Relaxed crystal structures

Sc2NH (P3m1), relaxed in PBEsol:
{"group": "P3m1", "cell": {"a": 3.217, "c": 5.31}, "sites": [["Sc", "1a", 0, 0, 0], ["Sc", "1b", "1/3", "2/3", 0.4557], ["N", "1c", "2/3", "1/3", 0.2187], ["H", "1a", 0, 0, 0.6178]]}
